Relaxed surfaces of Ni4Pt7 (P-1)

Miller indices refer to the conventional cell with roughly a = 4.7 Å, b = 4.7 Å, c = 7.2 Å, alpha = 96.3°, beta = 90.3°, gamma = 99.0°. A slab's termination, or an adsorbate's site, needn't be the most stable one. Unless it was free, the lattice is the bulk crystal's, which may come from another functional.

A (112) slab (16 Ni and 28 Pt atoms, net moment 23.1 μB), relaxed in RPBE:
44
Lattice="7.2053 0 0 -0.5693 9.8647 0 0 0 21.0066" pbc="T T F"
Pt 5.685 0.288 7.147
Pt 1.123 1.176 7.128
Pt 6.192 2.953 7.132
Pt 4.136 4.744 7.122
Ni 3.673 2.068 7.231
Pt 6.727 5.682 7.19
Pt 2.095 6.541 7.161
Ni 4.672 7.433 7.248
Pt -0.021 8.357 7.177
Ni 2.6 9.237 7.234
Ni 1.571 3.904 7.253
Pt 2.668 0.865 9.344
Pt 4.209 8.927 9.343
Ni 5.227 1.763 9.396
Pt 0.567 2.666 9.367
Pt 3.144 3.571 9.406
Pt 5.723 4.454 9.44
Ni 1.07 5.363 9.432
Pt 3.622 6.259 9.439
Ni 6.232 7.136 9.428
Pt 1.535 8.056 9.411
Ni -0.485 9.828 9.387
Pt 4.204 0.566 11.566
Pt 6.783 1.448 11.601
Pt 2.155 2.353 11.64
Ni 4.7 3.257 11.61
Ni 2.636 5.057 11.619
Pt 0.616 6.828 11.596
Ni 3.125 7.748 11.578
Pt 5.735 8.626 11.568
Ni 1.082 9.521 11.574
Pt 0.053 4.154 11.662
Pt 5.149 5.958 11.663
Ni 1.15 1.115 13.754
Ni 6.254 2.952 13.775
Ni 6.757 5.647 13.773
Pt 2.172 6.527 13.829
Ni 4.685 7.451 13.758
Pt 0.057 8.343 13.845
Pt 2.63 9.203 13.816
Pt 5.79 0.275 13.884
Pt 3.734 2.066 13.875
Pt 1.598 3.843 13.878
Pt 4.242 4.732 13.86

A (112) slab with O added as an adsorbate (16 Ni, 1 O and 28 Pt atoms, net moment 21.1 μB), relaxed in RPBE with the first 22 atoms held:
45
Lattice="7.2053 0 0 -0.5693 9.8647 0 0 0 21.0066" pbc="T T F"
Pt 5.685 0.288 5.897
Pt 1.123 1.176 5.878
Pt 6.192 2.953 5.882
Pt 4.136 4.744 5.872
Pt 6.727 5.682 5.94
Pt 2.095 6.541 5.911
Pt -0.021 8.357 5.927
Ni 3.673 2.068 5.981
Ni 1.571 3.904 6.003
Ni 4.672 7.433 5.998
Ni 2.6 9.237 5.984
Pt 2.668 0.865 8.094
Ni 5.227 1.763 8.146
Pt 0.567 2.666 8.117
Pt 4.209 8.927 8.093
Ni -0.485 9.828 8.137
Pt 3.144 3.571 8.156
Pt 5.723 4.454 8.19
Ni 1.07 5.363 8.182
Pt 3.622 6.259 8.189
Ni 6.232 7.136 8.178
Pt 1.535 8.056 8.161
Pt 4.211 0.572 10.311
Ni 3.133 7.752 10.318
Pt 5.744 8.636 10.313
Ni 1.08 9.527 10.32
Pt 6.775 1.48 10.374
Pt 2.155 2.353 10.375
Ni 4.701 3.271 10.369
Pt 0.067 4.169 10.399
Ni 2.672 5.057 10.389
Pt 5.147 5.949 10.428
Pt 0.613 6.828 10.359
Ni 1.152 1.127 12.509
Ni 4.675 7.525 12.491
Pt 5.795 0.287 12.637
Pt 3.717 2.046 12.614
Ni 6.327 2.917 12.614
Pt 1.671 3.856 12.596
Ni 6.828 5.678 12.604
Pt 2.192 6.567 12.565
Pt 0.061 8.363 12.588
Pt 2.63 9.222 12.57
Pt 4.179 4.794 12.753
O 5.957 4.418 13.643

A (112) slab with O added as an adsorbate (16 Ni, 1 O and 28 Pt atoms, net moment 21.9 μB), relaxed in RPBE with the first 22 atoms held:
45
Lattice="7.2053 0 0 -0.5693 9.8647 0 0 0 21.0066" pbc="T T F"
Pt 5.685 0.288 5.897
Pt 1.123 1.176 5.878
Pt 6.192 2.953 5.882
Pt 4.136 4.744 5.872
Pt 6.727 5.682 5.94
Pt 2.095 6.541 5.911
Pt -0.021 8.357 5.927
Ni 3.673 2.068 5.981
Ni 1.571 3.904 6.003
Ni 4.672 7.433 5.998
Ni 2.6 9.237 5.984
Pt 2.668 0.865 8.094
Ni 5.227 1.763 8.146
Pt 0.567 2.666 8.117
Pt 4.209 8.927 8.093
Ni -0.485 9.828 8.137
Pt 3.144 3.571 8.156
Pt 5.723 4.454 8.19
Ni 1.07 5.363 8.182
Pt 3.622 6.259 8.189
Ni 6.232 7.136 8.178
Pt 1.535 8.056 8.161
Pt 4.205 0.569 10.311
Ni 3.129 7.75 10.316
Pt 5.744 8.634 10.313
Ni 1.082 9.526 10.319
Pt 6.781 1.469 10.374
Pt 2.158 2.377 10.402
Ni 4.714 3.25 10.357
Pt 0.07 4.158 10.397
Ni 2.635 5.055 10.357
Pt 5.163 5.961 10.418
Pt 0.609 6.824 10.352
Ni 1.163 1.055 12.492
Ni 4.688 7.457 12.506
Pt 5.786 0.256 12.636
Pt 3.726 2.031 12.628
Pt 4.154 4.711 12.557
Ni 6.716 5.642 12.609
Pt 2.195 6.551 12.553
Pt 0.053 8.326 12.595
Pt 2.629 9.198 12.567
Ni 6.241 2.913 12.663
Pt 1.625 3.775 12.755
O -0.116 4.179 13.723

A (112) slab with OH added as an adsorbate (1 H, 16 Ni, 1 O and 28 Pt atoms, net moment 22.8 μB), relaxed in RPBE with the first 22 atoms held:
46
Lattice="7.2053 0 0 -0.5693 9.8647 0 0 0 21.0066" pbc="T T F"
Pt 5.685 0.288 5.897
Pt 1.123 1.176 5.878
Pt 6.192 2.953 5.882
Pt 4.136 4.744 5.872
Pt 6.727 5.682 5.94
Pt 2.095 6.541 5.911
Pt -0.021 8.357 5.927
Ni 3.673 2.068 5.981
Ni 1.571 3.904 6.003
Ni 4.672 7.433 5.998
Ni 2.6 9.237 5.984
Pt 2.668 0.865 8.094
Ni 5.227 1.763 8.146
Pt 0.567 2.666 8.117
Pt 4.209 8.927 8.093
Ni -0.485 9.828 8.137
Pt 3.144 3.571 8.156
Pt 5.723 4.454 8.19
Ni 1.07 5.363 8.182
Pt 3.622 6.259 8.189
Ni 6.232 7.136 8.178
Pt 1.535 8.056 8.161
Pt 4.214 0.56 10.31
Pt 6.795 1.446 10.342
Ni 4.71 3.235 10.333
Ni 2.623 5.058 10.348
Pt 5.733 8.618 10.332
Ni 1.1 9.525 10.312
Pt 2.16 2.363 10.383
Pt 0.037 4.169 10.442
Pt 5.148 5.967 10.421
Pt 0.607 6.824 10.354
Ni 3.145 7.737 10.352
Ni 1.177 1.164 12.513
Ni 6.248 2.928 12.526
Pt 4.166 4.629 12.533
Pt 0.177 8.475 12.53
Pt 5.839 0.303 12.637
Pt 3.727 2.014 12.629
Pt 1.572 3.819 12.641
Ni 6.7 5.573 12.631
Pt 2.189 6.518 12.557
Pt 2.735 9.177 12.585
Ni 4.753 7.408 12.665
O 5.882 6.604 14.089
H 5.339 6.035 14.666

A (112) slab with OH added as an adsorbate (1 H, 16 Ni, 1 O and 28 Pt atoms, net moment 22.8 μB), relaxed in RPBE with the first 22 atoms held:
46
Lattice="7.2053 0 0 -0.5693 9.8647 0 0 0 21.0066" pbc="T T F"
Pt 5.685 0.288 5.897
Pt 1.123 1.176 5.878
Pt 6.192 2.953 5.882
Pt 4.136 4.744 5.872
Pt 6.727 5.682 5.94
Pt 2.095 6.541 5.911
Pt -0.021 8.357 5.927
Ni 3.673 2.068 5.981
Ni 1.571 3.904 6.003
Ni 4.672 7.433 5.998
Ni 2.6 9.237 5.984
Pt 2.668 0.865 8.094
Ni 5.227 1.763 8.146
Pt 0.567 2.666 8.117
Pt 4.209 8.927 8.093
Ni -0.485 9.828 8.137
Pt 3.144 3.571 8.156
Pt 5.723 4.454 8.19
Ni 1.07 5.363 8.182
Pt 3.622 6.259 8.189
Ni 6.232 7.136 8.178
Pt 1.535 8.056 8.161
Pt 4.213 0.564 10.306
Pt 6.794 1.446 10.336
Ni 4.708 3.244 10.342
Pt 5.742 8.621 10.333
Pt 2.159 2.359 10.377
Pt 0.047 4.163 10.427
Ni 2.63 5.06 10.354
Pt 5.154 5.968 10.424
Pt 0.605 6.832 10.36
Ni 3.147 7.738 10.351
Ni 1.083 9.506 10.359
Ni 1.169 1.163 12.502
Ni 6.25 2.939 12.526
Pt 5.813 0.327 12.628
Pt 3.725 2.042 12.629
Pt 1.587 3.81 12.637
Pt 4.184 4.658 12.555
Ni 6.752 5.504 12.586
Pt 2.187 6.519 12.554
Ni 4.624 7.456 12.587
Pt 0.165 8.482 12.629
Pt 2.692 9.223 12.571
O 6.115 6.935 13.805
H 6.066 6.923 14.775

A (112) slab with OH added as an adsorbate (1 H, 16 Ni, 1 O and 28 Pt atoms, net moment 22.6 μB), relaxed in RPBE with the first 22 atoms held:
46
Lattice="7.2053 0 0 -0.5693 9.8647 0 0 0 21.0066" pbc="T T F"
Pt 5.685 0.288 5.897
Pt 1.123 1.176 5.878
Pt 6.192 2.953 5.882
Pt 4.136 4.744 5.872
Pt 6.727 5.682 5.94
Pt 2.095 6.541 5.911
Pt -0.021 8.357 5.927
Ni 3.673 2.068 5.981
Ni 1.571 3.904 6.003
Ni 4.672 7.433 5.998
Ni 2.6 9.237 5.984
Pt 2.668 0.865 8.094
Ni 5.227 1.763 8.146
Pt 0.567 2.666 8.117
Pt 4.209 8.927 8.093
Ni -0.485 9.828 8.137
Pt 3.144 3.571 8.156
Pt 5.723 4.454 8.19
Ni 1.07 5.363 8.182
Pt 3.622 6.259 8.189
Ni 6.232 7.136 8.178
Pt 1.535 8.056 8.161
Pt 4.2 0.573 10.312
Pt 6.791 1.438 10.339
Ni 4.703 3.248 10.348
Ni 3.138 7.757 10.304
Pt 5.743 8.617 10.309
Ni 1.086 9.525 10.318
Pt 2.153 2.399 10.433
Pt 0.052 4.153 10.408
Ni 2.639 5.052 10.355
Pt 5.172 5.949 10.443
Pt 0.614 6.816 10.351
Ni 1.14 1.066 12.501
Ni 6.189 2.858 12.474
Pt 2.257 6.551 12.505
Ni 4.71 7.454 12.514
Pt 5.786 0.244 12.63
Pt 3.716 2.023 12.639
Pt 4.209 4.679 12.582
Ni 6.716 5.609 12.629
Pt 0.066 8.333 12.588
Pt 2.632 9.197 12.564
Pt 1.53 3.738 12.7
O 0.377 4.768 14.209
H 0.971 5.406 14.649
